Relaxed structures from a DFT study of interstitial O in a stack of amorphous Al2O3 between W(110) electrodes with 6.2 more O per nm²

They can include metastable forms and reference structures, such as a clean host or a free molecule. Learned potentials proposed many of the starting structures, and made any amorphous part.

A periodic cell (Al66O114W80), relaxed in r2SCAN:
260
Lattice="10.3903 0 0 -0.9665 10.9352 0 0.2203 -0.4904 27.9733" pbc="T T T"
W 0.568 2.848 0.02
W 5.23 6.941 0.024
W 2.696 7.63 0.034
W 3.199 2.233 0.111
W 5.682 4.158 0.076
W 9.685 1.881 2.136
W 6.573 7.997 2.129
W 1.283 9.345 2.111
W 8.986 10.046 2.1
W 6.301 10.712 2.127
W 4.644 0.476 2.179
W 2.005 1.161 2.185
W 7.064 2.529 2.196
W 4.37 3.225 2.233
W 1.705 3.926 2.183
W 9.444 4.609 2.151
W 6.801 5.257 2.185
W 4.136 5.949 2.242
W 1.485 6.646 2.172
W 9.238 7.323 2.151
W 3.911 8.683 2.236
W 0.892 -0.014 4.259
W 8.428 0.836 4.365
W 0.518 2.911 4.433
W 8.217 3.608 4.449
W 0.265 5.618 4.429
W 8.001 6.315 4.406
W 5.358 6.978 4.449
W 2.685 7.672 4.449
W 0.044 8.334 4.393
W 7.762 9.037 4.387
W 5.11 9.721 4.421
W 5.815 1.527 4.452
W 3.162 2.191 4.466
W 5.593 4.251 4.469
W 2.931 4.936 4.455
W 2.469 10.396 4.453
O 10.159 1.135 5.369
W 9.22 7.374 6.619
W 6.535 8.035 6.62
W 6.297 10.799 6.647
W 4.616 0.526 6.737
W 7.07 2.576 6.718
W 4.376 3.254 6.71
W 1.697 3.94 6.694
W 9.45 4.674 6.691
W 6.795 5.305 6.74
W 4.13 5.987 6.706
W 1.48 6.668 6.66
W 3.879 8.721 6.695
W 1.254 9.434 6.713
W 8.958 10.12 6.689
W 2.024 1.214 6.837
W 9.635 2.072 7.002
W 7.821 9.142 8.73
W -0.034 8.369 8.759
W 5.239 9.761 8.785
W 5.727 1.565 8.936
W 3.16 2.255 8.887
W 5.635 4.185 8.887
W 2.828 4.918 8.86
W 0.166 5.75 8.929
W 8.003 6.443 8.865
W 5.356 7.135 8.901
W 2.582 7.716 8.927
W 8.422 0.906 8.954
W 0.746 0.247 9.07
W 0.49 2.929 9.087
W 8.234 3.842 9.078
W 2.399 10.312 9.139
O 4.478 5.299 10.128
O 1.828 6.117 10.172
O 9.304 9.484 10.219
O 6.756 0.487 10.292
O 2.224 3.537 10.351
O -0.273 4.272 10.44
O 6.777 6.697 10.423
O 4.205 1.193 10.464
O 10.013 1.401 10.468
O 2.018 -0.149 10.61
O 7.037 3.797 10.62
O 2.694 8.902 10.867
Al 4.407 8.401 10.996
Al 1.126 4.372 11.697
Al 6.924 -0.013 11.947
Al 4.285 5.344 11.862
Al 1.252 9.587 11.939
Al 8.799 9.622 11.928
O 8.628 -0.026 12.205
Al 6.875 6.893 12.213
O 4.939 6.973 12.181
O 8.283 8.012 12.229
O 5.323 9.318 12.227
Al 4.065 1.092 12.252
Al 9.779 1.545 12.337
O 0.802 2.754 12.534
Al 7.228 3.956 12.45
O 5.368 4.203 12.541
O 0.744 7.952 12.483
O 2.722 5.279 12.618
O 7.992 5.568 12.643
O 8.326 2.542 12.752
O 0.352 5.561 12.779
Al 9.479 6.761 12.808
O 5.748 0.875 12.947
O -0.271 10.314 12.87
O 2.426 10.518 12.97
O 3.49 2.516 13.176
Al 1.797 6.714 13.211
Al 5.008 8.233 13.668
O 3.233 8.035 13.836
Al 1.845 2.515 13.905
Al 4.913 3.404 14.103
O 6.454 7.265 14.088
O 9.873 1.161 14.211
O 6.761 3.667 14.313
Al 8.389 2.102 14.526
O 9.312 7.331 14.537
Al 2.497 9.517 14.477
Al 0.703 -0.135 14.732
Al 5.746 0.354 14.69
O 5.369 9.579 14.836
O 2.033 1.082 14.901
O 1.565 6.528 15.059
O 0.888 9.239 15.052
O 4.852 1.918 15.229
O 1.456 3.67 15.227
O 4.102 4.507 15.33
Al 7.726 7.332 15.296
O 7.168 1.156 15.454
O 8.94 3.459 15.544
Al 2.422 5.091 15.577
Al 0.291 7.676 15.604
O 3.3 10.574 15.644
Al 7.49 4.414 15.736
Al 3.34 1.107 16.097
Al 0.06 3.55 16.411
O 7.916 5.963 16.372
O 7.367 8.664 16.418
O -0.783 10.52 16.438
Al 5.672 9.131 16.543
Al 6.114 2.037 16.71
O 6.267 3.777 16.778
Al 4.605 4.269 17.142
O 4.485 8.011 17.128
O 0.194 5.106 17.242
O 9.8 7.775 17.169
O 2.837 5.214 17.321
Al 8.768 9.267 17.358
O 0.114 2.273 17.482
O 4.354 2.31 17.502
O 2.401 0.708 17.575
Al 0.502 0.684 17.935
O 5.366 10.212 17.928
Al 9.102 6.111 17.958
O 7.109 1.71 18.092
Al 3.775 6.747 18.135
O 5.186 5.612 18.204
O 2.414 8.26 18.38
O 8.248 10.528 18.461
Al 1.455 5.247 18.629
Al 3.881 9.341 18.597
O 8.206 4.56 18.677
Al 3.523 1.316 18.767
Al 7.639 0.229 18.929
O 7.833 6.943 19.1
Al 7.701 2.956 19.23
Al 6.632 5.388 19.265
O 0.212 6.417 19.3
Al 0.995 8.057 19.433
O 4.176 -0.124 19.604
O 2.901 6.053 19.577
O -0.053 9.378 19.613
O 0.955 1.08 19.747
O 6.079 3.604 19.746
O 0.906 4.069 19.826
O 4.558 8.25 19.9
O 3.313 2.573 19.959
O 8.467 1.637 20.079
Al 1.565 2.577 20.407
O 6.173 10.52 20.596
Al 0.878 -0.334 20.831
Al 3.342 7.212 20.813
Al -0.192 5.214 20.865
Al 7.861 7.14 20.883
Al 4.829 3.176 20.957
O 6.478 5.991 20.993
O 1.775 7.991 21.081
Al 5.503 9.008 21.276
Al 4.014 0.051 21.436
O 9 4.086 21.416
Al 8.322 0.636 21.489
O 9.454 6.799 21.536
O 3.929 4.534 21.784
O 9.804 -0.3 21.858
O 2.266 0.165 21.912
O 4.833 1.592 21.86
O 7.165 8.464 21.865
O 1.14 5.554 22.031
O 4.001 9.637 22.12
O 1.654 2.755 22.168
O 4.387 7.146 22.244
O 6.161 3.735 22.336
Al 5.391 5.525 22.379
Al 0.713 7.31 22.377
Al 2.32 4.375 22.512
Al 7.913 3.479 22.55
O 7.595 1.706 22.681
Al 8.481 9.142 23.106
O -0.108 8.667 23.189
Al 5.884 2.019 23.276
Al 1.519 1.322 23.385
Al 3.63 8.413 23.498
O 2.168 7.238 23.713
O 5.909 5.832 24.059
O 7.577 10.417 24.14
O 5.703 0.484 24.236
O 0.008 2.142 24.191
O 2.564 4.524 24.249
O 3.08 1.632 24.263
O 8.032 3.803 24.301
O 8.14 7.781 24.339
O 0.937 -0.08 24.434
O 5.29 8.634 24.351
O 2.545 9.657 24.376
O 5.27 3.121 24.629
O -0.105 5.333 24.652
Al 0.788 9.249 24.737
Al 5.943 10.265 24.814
Al 4.066 0.298 24.895
Al 9.712 3.619 24.915
Al 1.579 6.024 24.916
Al 6.504 7.308 24.892
Al 3.528 3.224 24.99
Al 9.756 0.565 25.08
Al 6.492 4.462 25.204
Al 9.212 6.7 25.369
O 0.413 7.589 25.555
O 7.658 5.824 25.849
O 8.666 1.566 26.163
O 5.124 4.868 26.532
O 8.78 10.18 26.527
O 6.881 -0.365 26.585
O 4.279 0.501 26.632
O 2.731 2.992 26.551
O 2.185 5.735 26.588
O 6.341 7.906 26.617
O 1.058 9.693 26.596
O 10.19 3.593 26.657
W 0.254 7.839 27.743
W 8.362 2.923 27.822
W 0.893 -0.234 27.932
W 8.648 0.347 27.851
W 5.962 0.992 27.942
W 3.228 4.459 27.923
W 8.212 5.762 27.882
W 8.115 8.411 27.899
W 2.667 9.752 27.924
W 0.4 5.221 27.964
W 5.28 9.098 27.956

A periodic cell (Al66O114W80), relaxed in r2SCAN:
260
Lattice="10.3903 0 0 -0.9665 10.9352 0 0.2203 -0.4904 27.9733" pbc="T T T"
W 0.543 2.869 0.031
W 5.213 6.966 0.025
W 5.06 9.611 -0.002
W 3.162 2.237 0.107
W 5.679 4.179 0.065
W 2.673 7.653 0.06
W 1.678 3.969 2.141
W 6.56 8.007 2.136
W 8.973 10.077 2.132
W 6.302 10.721 2.141
W 4.63 0.47 2.153
W 1.965 1.181 2.205
W 9.668 1.891 2.163
W 7.058 2.531 2.188
W 4.361 3.244 2.215
W 9.424 4.625 2.155
W 6.785 5.269 2.183
W 4.123 5.969 2.239
W 1.459 6.671 2.182
W 9.218 7.348 2.163
W 3.893 8.691 2.244
W 1.224 9.387 2.153
W 3.032 2.323 4.324
W 0.755 0.156 4.434
W 8.506 0.839 4.423
W 5.903 1.53 4.421
W 0.465 2.914 4.428
W 8.224 3.587 4.442
W 2.909 4.963 4.449
W 0.245 5.635 4.419
W 7.994 6.308 4.414
W 0.009 8.374 4.42
W 7.759 9.039 4.398
W 5.131 9.681 4.424
W 2.413 10.351 4.438
W 5.586 4.251 4.468
W 5.35 6.971 4.452
W 2.666 7.676 4.463
O 4.163 1.057 5.303
W 9.217 7.342 6.626
W 6.54 8.006 6.643
W 6.329 10.767 6.635
W 9.693 1.88 6.7
W 7.054 2.55 6.715
W 1.682 3.912 6.671
W 9.437 4.614 6.694
W 6.806 5.284 6.737
W 4.119 5.966 6.709
W 1.464 6.641 6.666
W 3.869 8.691 6.72
W 1.249 9.403 6.742
W 8.965 10.097 6.672
W 1.9 1.179 6.822
W 4.377 3.26 6.774
W 4.695 0.429 7.067
W -0.058 8.319 8.775
W 7.818 9.095 8.762
W 5.342 9.735 8.838
W 8.478 0.982 8.919
W 3.147 2.224 8.886
W 5.586 4.208 8.869
W 2.798 4.875 8.862
W 0.137 5.708 8.909
W 7.98 6.439 8.901
W 5.335 7.112 8.902
W 5.79 1.609 9.047
W 0.474 2.869 9.032
W 8.218 3.665 9.008
W 2.572 7.655 8.952
W 0.742 0.208 9.075
W 2.37 10.255 9.164
O 4.421 5.261 10.146
O 1.781 6.036 10.192
O 9.3 9.462 10.236
O 6.831 0.431 10.301
O 2.127 3.462 10.315
O 10.068 4.222 10.377
O 6.753 6.608 10.443
O 4.227 1.178 10.484
O 10.017 1.371 10.466
O 2.01 -0.151 10.635
O 7.025 3.787 10.574
O 2.686 8.872 10.878
Al 4.406 8.383 11.005
Al 1.08 4.353 11.655
Al 4.274 5.329 11.878
Al 8.798 9.596 11.946
Al 6.937 -0.04 11.968
Al 1.245 9.574 11.955
O 8.637 -0.053 12.238
Al 6.859 6.863 12.228
O 4.93 6.956 12.193
O 8.265 7.986 12.223
O 5.314 9.3 12.245
Al 4.067 1.071 12.264
Al 9.777 1.523 12.335
Al 7.226 3.933 12.414
O 0.786 2.747 12.528
O 5.372 4.189 12.536
O 0.734 7.934 12.485
O 2.712 5.253 12.629
O 7.985 5.542 12.647
O 8.318 2.52 12.727
O 0.332 5.54 12.751
Al 9.463 6.74 12.803
O -0.274 10.293 12.886
O 5.754 0.859 12.952
O 2.428 10.498 12.98
O 3.491 2.504 13.172
Al 1.78 6.686 13.202
Al 5.002 8.218 13.682
Al 1.84 2.515 13.894
O 3.23 8.018 13.851
Al 4.917 3.388 14.099
O 6.448 7.247 14.099
O 9.867 1.161 14.213
O 6.77 3.634 14.302
Al 8.376 2.107 14.513
O 9.306 7.319 14.53
Al 2.497 9.501 14.49
Al 0.697 -0.135 14.737
Al 5.747 0.343 14.698
O 5.369 9.569 14.844
O 2.031 1.078 14.891
O 1.55 6.508 15.047
O 0.885 9.229 15.059
O 4.849 1.909 15.23
O 1.461 3.661 15.227
O 4.11 4.501 15.324
Al 7.725 7.329 15.302
O 7.169 1.149 15.457
O 8.946 3.464 15.525
Al 2.428 5.084 15.568
Al 0.286 7.665 15.598
Al 7.493 4.412 15.717
O 3.297 10.566 15.65
Al 3.335 1.103 16.089
Al 0.059 3.548 16.405
O 7.915 5.956 16.37
O 7.373 8.664 16.42
O -0.778 10.521 16.445
Al 5.678 9.131 16.551
Al 6.118 2.037 16.709
O 6.275 3.777 16.766
Al 4.613 4.267 17.138
O 4.489 8.012 17.131
O 0.194 5.104 17.24
O 9.798 7.771 17.164
O 2.84 5.219 17.313
Al 8.773 9.266 17.364
O 0.096 2.275 17.483
O 4.364 2.323 17.505
O 2.401 0.728 17.573
Al 0.499 0.691 17.938
O 5.368 10.215 17.932
Al 9.103 6.109 17.955
O 7.11 1.713 18.094
Al 3.777 6.746 18.129
O 5.19 5.613 18.199
O 2.415 8.267 18.377
O 8.247 10.528 18.464
Al 1.457 5.251 18.624
Al 3.881 9.346 18.598
O 8.21 4.566 18.68
Al 3.529 1.329 18.764
Al 7.64 0.233 18.933
O 7.836 6.95 19.096
Al 7.704 2.961 19.227
Al 6.635 5.394 19.264
O 0.216 6.422 19.297
Al 0.998 8.064 19.431
O 4.177 -0.114 19.603
O 2.904 6.06 19.573
O -0.052 9.386 19.612
O 0.954 1.087 19.748
O 6.083 3.611 19.745
O 0.911 4.076 19.826
O 4.558 8.261 19.904
O 3.315 2.581 19.96
O 8.469 1.644 20.081
Al 1.567 2.584 20.408
O 6.172 10.53 20.602
Al 0.88 -0.326 20.832
Al 3.344 7.219 20.811
Al -0.187 5.226 20.863
Al 7.863 7.152 20.88
Al 4.833 3.187 20.957
O 6.48 6.003 20.989
O 1.777 8.001 21.078
Al 5.501 9.016 21.282
Al 4.016 0.065 21.435
O 9.007 4.099 21.419
Al 8.322 0.648 21.492
O 9.457 6.812 21.532
O 3.933 4.548 21.782
O 9.805 -0.289 21.86
O 2.266 0.177 21.915
O 4.836 1.604 21.862
O 7.167 8.474 21.865
O 1.144 5.569 22.028
O 3.999 9.651 22.125
O 1.656 2.767 22.169
O 4.389 7.161 22.244
O 6.164 3.748 22.335
Al 5.395 5.54 22.378
Al 0.714 7.324 22.375
Al 2.323 4.389 22.509
Al 7.916 3.494 22.55
O 7.599 1.72 22.684
Al 8.48 9.156 23.106
O -0.106 8.684 23.187
Al 5.887 2.034 23.277
Al 1.521 1.337 23.388
Al 3.629 8.428 23.501
O 2.167 7.255 23.712
O 5.917 5.852 24.055
O 7.576 10.432 24.144
O 5.702 0.5 24.242
O 0.008 2.156 24.194
O 2.569 4.544 24.245
O 3.083 1.651 24.264
O 8.034 3.824 24.301
O 8.142 7.799 24.34
O 0.94 -0.064 24.444
O 5.289 8.649 24.356
O 2.542 9.67 24.387
O 5.277 3.14 24.628
O -0.105 5.349 24.645
Al 0.785 9.262 24.739
Al 5.942 10.28 24.82
Al 4.065 0.314 24.895
Al 9.713 3.637 24.912
Al 1.58 6.038 24.913
Al 6.507 7.325 24.9
Al 3.537 3.246 24.986
Al 9.754 0.582 25.083
Al 6.497 4.486 25.202
Al 9.212 6.714 25.364
O 0.411 7.603 25.553
O 7.656 5.853 25.852
O 8.661 1.584 26.165
O 2.749 3.026 26.546
O 5.137 4.899 26.523
O 8.779 10.209 26.534
O 6.873 -0.342 26.59
O 4.259 0.504 26.637
O 2.165 5.756 26.591
O 6.343 7.934 26.625
O 1.033 9.683 26.619
O 10.184 3.613 26.654
W 0.234 7.874 27.733
W 8.359 2.95 27.817
W 8.636 0.368 27.858
W 5.948 1.022 27.935
W 3.211 4.485 27.924
W 8.21 5.79 27.89
W 8.11 8.448 27.911
W 2.659 9.781 27.941
W 0.874 -0.222 27.953
W 0.389 5.252 27.955

A periodic cell (Al66O114W80), relaxed in r2SCAN:
260
Lattice="10.3903 0 0 -0.9665 10.9352 0 0.2203 -0.4904 27.9733" pbc="T T T"
W 5.22 6.947 0.027
W 5.066 9.593 -0.001
W 3.164 2.21 0.099
W 0.548 2.839 0.058
W 5.686 4.144 0.06
W 2.679 7.626 0.07
W 9.696 1.836 2.129
W 9.443 4.605 2.147
W 6.792 5.252 2.143
W 9.234 7.33 2.141
W 6.556 7.985 2.137
W 8.981 10.046 2.12
W 6.302 10.7 2.137
W 4.63 0.466 2.192
W 1.991 1.151 2.219
W 7.058 2.494 2.184
W 4.357 3.221 2.219
W 1.71 3.92 2.175
W 4.125 5.941 2.244
W 1.469 6.644 2.191
W 3.891 8.677 2.246
W 1.239 9.37 2.164
W 8.352 3.431 4.285
W 0.753 0.134 4.416
W 8.501 0.79 4.416
W 5.826 1.502 4.448
W 0.535 2.861 4.43
W 5.553 4.234 4.446
W 0.25 5.615 4.428
W 8.013 6.358 4.376
W 0.017 8.353 4.422
W 7.75 9.034 4.39
W 5.089 9.708 4.433
W 3.174 2.18 4.457
W 2.914 4.925 4.456
W 5.311 6.994 4.453
W 2.657 7.67 4.46
W 2.433 10.393 4.474
O 7.326 4.717 5.345
W 9.198 7.339 6.644
W 6.526 8.004 6.64
W 6.302 10.765 6.63
W 4.604 0.479 6.725
W 9.683 1.868 6.679
W 7.023 2.499 6.741
W 4.357 3.209 6.717
W 1.671 3.912 6.676
W 4.1 5.959 6.728
W 1.463 6.635 6.674
W 3.849 8.695 6.722
W 1.231 9.394 6.721
W 8.967 10.089 6.662
W 1.955 1.162 6.753
W 9.486 4.605 6.753
W 6.672 5.317 7.086
W 7.806 9.113 8.742
W 3.14 2.211 8.85
W -0.053 8.322 8.772
W 5.255 9.728 8.797
W 8.455 0.994 8.922
W 5.749 1.496 8.897
W 2.829 4.875 8.876
W 0.139 5.721 8.907
W 0.727 0.205 9.047
W 0.473 2.847 9.009
W 8.224 3.602 9.015
W 5.57 4.102 9.028
W 7.967 6.513 9.002
W 5.291 7.149 8.968
W 2.565 7.67 8.967
W 2.401 10.304 9.135
O 4.402 5.237 10.214
O 1.775 5.999 10.214
O 9.281 9.476 10.218
O 6.781 0.412 10.258
O 2.118 3.439 10.289
O 4.192 1.172 10.45
O 10.05 4.204 10.35
O 10.026 1.363 10.458
O 6.708 6.693 10.502
O 1.998 -0.17 10.585
O 7.058 3.965 10.582
O 2.665 8.894 10.87
Al 4.374 8.388 11.038
Al 1.066 4.377 11.621
Al 6.913 -0.022 11.936
Al 4.266 5.351 11.939
Al 1.23 9.596 11.936
Al 8.782 9.636 11.928
O 8.613 -0.017 12.208
Al 4.06 1.097 12.238
O 4.909 6.976 12.249
O 8.259 8.031 12.244
O 5.306 9.316 12.249
Al 9.774 1.549 12.322
Al 6.847 6.916 12.28
Al 7.242 3.988 12.428
O 0.784 2.775 12.515
O 0.725 7.963 12.493
O 5.389 4.21 12.552
O 8.322 2.563 12.704
O 2.706 5.265 12.682
O 0.321 5.568 12.721
O 7.981 5.596 12.681
Al 9.464 6.783 12.806
O 5.744 0.88 12.933
O -0.285 10.335 12.859
O 2.409 10.53 12.954
O 3.498 2.529 13.156
Al 1.764 6.705 13.205
Al 4.986 8.249 13.706
Al 1.847 2.55 13.875
O 3.213 8.059 13.855
Al 4.931 3.399 14.102
O 6.442 7.286 14.127
O 9.848 1.184 14.195
O 6.791 3.645 14.309
Al 8.363 2.144 14.495
O 9.308 7.343 14.538
Al 2.473 9.542 14.469
Al 0.683 -0.101 14.726
Al 5.745 0.367 14.685
O 2.022 1.11 14.878
O 5.373 9.6 14.851
O 1.545 6.532 15.047
O 0.867 9.264 15.046
O 4.85 1.931 15.223
O 1.47 3.688 15.216
O 4.124 4.52 15.319
Al 7.732 7.35 15.316
O 7.167 1.173 15.445
O 8.958 3.483 15.523
Al 2.442 5.109 15.55
Al 0.289 7.695 15.6
O 3.287 10.593 15.627
Al 7.506 4.429 15.73
Al 3.329 1.128 16.077
Al 0.072 3.569 16.398
O 7.923 5.975 16.378
O 7.379 8.685 16.431
O -0.785 10.551 16.438
Al 5.686 9.153 16.552
Al 6.124 2.05 16.708
O 6.281 3.791 16.767
Al 4.618 4.282 17.134
O 4.498 8.03 17.131
O 0.2 5.122 17.238
O 9.807 7.793 17.168
O 2.848 5.237 17.301
Al 8.784 9.289 17.365
O 0.114 2.302 17.482
O 4.37 2.331 17.499
O 2.405 0.74 17.564
Al 0.503 0.713 17.932
O 5.372 10.233 17.933
Al 9.114 6.124 17.958
O 7.126 1.726 18.086
Al 3.783 6.758 18.123
O 5.197 5.626 18.195
O 2.424 8.272 18.375
O 8.259 10.548 18.468
Al 1.465 5.259 18.617
Al 3.889 9.352 18.596
O 8.219 4.576 18.678
Al 3.536 1.333 18.756
Al 7.648 0.247 18.931
O 7.843 6.958 19.097
Al 7.715 2.971 19.225
Al 6.641 5.401 19.259
O 0.224 6.428 19.297
Al 1.007 8.068 19.43
O 4.181 -0.112 19.597
O 2.913 6.064 19.567
O -0.044 9.387 19.61
O 0.962 1.093 19.743
O 6.09 3.617 19.736
O 0.923 4.082 19.82
O 4.568 8.265 19.901
O 3.325 2.581 19.956
O 8.473 1.651 20.081
Al 1.577 2.588 20.402
O 6.184 10.532 20.597
Al 0.888 -0.322 20.825
Al 3.355 7.22 20.807
Al -0.177 5.225 20.858
Al 7.872 7.151 20.88
Al 4.846 3.185 20.95
O 6.489 6.003 20.988
O 1.788 8.002 21.076
Al 5.514 9.02 21.275
Al 4.025 0.062 21.43
O 9.019 4.096 21.415
Al 8.336 0.646 21.487
O 9.466 6.81 21.532
O 3.945 4.542 21.778
O 9.817 -0.291 21.858
O 2.276 0.174 21.909
O 4.851 1.599 21.854
O 7.176 8.474 21.863
O 1.155 5.567 22.024
O 4.01 9.648 22.12
O 1.665 2.764 22.165
O 4.395 7.152 22.243
O 6.181 3.743 22.325
Al 5.406 5.533 22.375
Al 0.725 7.321 22.372
Al 7.931 3.488 22.547
Al 2.333 4.386 22.501
O 7.614 1.713 22.683
Al 8.489 9.145 23.104
O -0.099 8.674 23.189
Al 5.904 2.023 23.268
Al 1.536 1.327 23.383
Al 3.64 8.42 23.495
O 2.174 7.25 23.712
O 5.925 5.84 24.055
O 7.589 10.418 24.141
O 5.716 0.492 24.238
O 3.102 1.642 24.25
O 0.023 2.139 24.191
O 2.586 4.538 24.235
O 8.05 3.81 24.299
O 8.148 7.782 24.335
O 0.961 -0.075 24.445
O 5.3 8.64 24.352
O 2.555 9.661 24.379
O 5.301 3.131 24.615
O -0.091 5.328 24.646
Al 0.801 9.246 24.735
Al 5.954 10.27 24.817
Al 4.077 0.304 24.891
Al 9.728 3.617 24.915
Al 1.591 6.024 24.909
Al 6.512 7.315 24.896
Al 3.563 3.24 24.962
Al 9.772 0.562 25.079
Al 6.512 4.47 25.2
Al 9.221 6.695 25.355
O 0.418 7.582 25.549
O 7.671 5.831 25.85
O 8.676 1.556 26.161
O 2.821 3.015 26.528
O 5.152 4.877 26.531
O 8.792 10.174 26.525
O 6.877 -0.366 26.589
O 4.269 0.476 26.636
O 2.175 5.733 26.586
O 6.346 7.91 26.625
O 1.058 9.653 26.611
O 10.198 3.581 26.659
W 0.248 7.843 27.726
W 8.65 0.336 27.849
W 8.365 2.918 27.808
W 0.893 -0.259 27.949
W 5.948 0.997 27.936
W 3.214 4.457 27.924
W 8.227 5.763 27.881
W 8.125 8.424 27.902
W 2.661 9.756 27.948
W 0.426 5.215 27.953
